Relaxed point defects in GaAs (P63mc)

Each is one defect in a periodic cell, named by the atoms that it adds and removes. Nearby atoms may have rearranged, and its site needn't be the most stable one. Unless it was free, the lattice is the bulk crystal's, which may come from another functional.

One interstitial H atom (As12Ga12H), relaxed in r2SCAN with the lattice free:
25
Lattice="-6.029 -3.5259 0.0285 6.029 -3.5259 0.0285 0 -0.1078 13.177" pbc="T T T"
Ga -0.028 -0.04 0.038
Ga -1.993 -3.566 0.066
As -1.997 -3.56 2.51
As 2.004 -3.568 2.477
As -0.024 -0.034 2.481
Ga 2.004 -1.209 3.245
Ga 0.003 -4.743 3.334
Ga -2.025 -1.217 3.306
As -4.025 -4.729 5.742
As -0.002 -4.753 5.82
As 4.009 -4.753 5.82
Ga 2.004 -3.515 6.536
Ga -6.025 -3.577 6.598
Ga -2.026 -3.577 6.598
As 2.004 -3.143 8.95
As -0.051 -0.121 9.035
As -1.97 -3.647 9.064
H 2.004 -4.719 9.463
Ga -0.086 -2.372 9.932
Ga -1.936 -5.898 9.961
Ga -4.025 -2.81 10.032
As -0.008 -2.478 12.391
As 4.015 -2.478 12.391
As -4.025 -2.539 12.454
Ga 2.004 -3.677 13.183
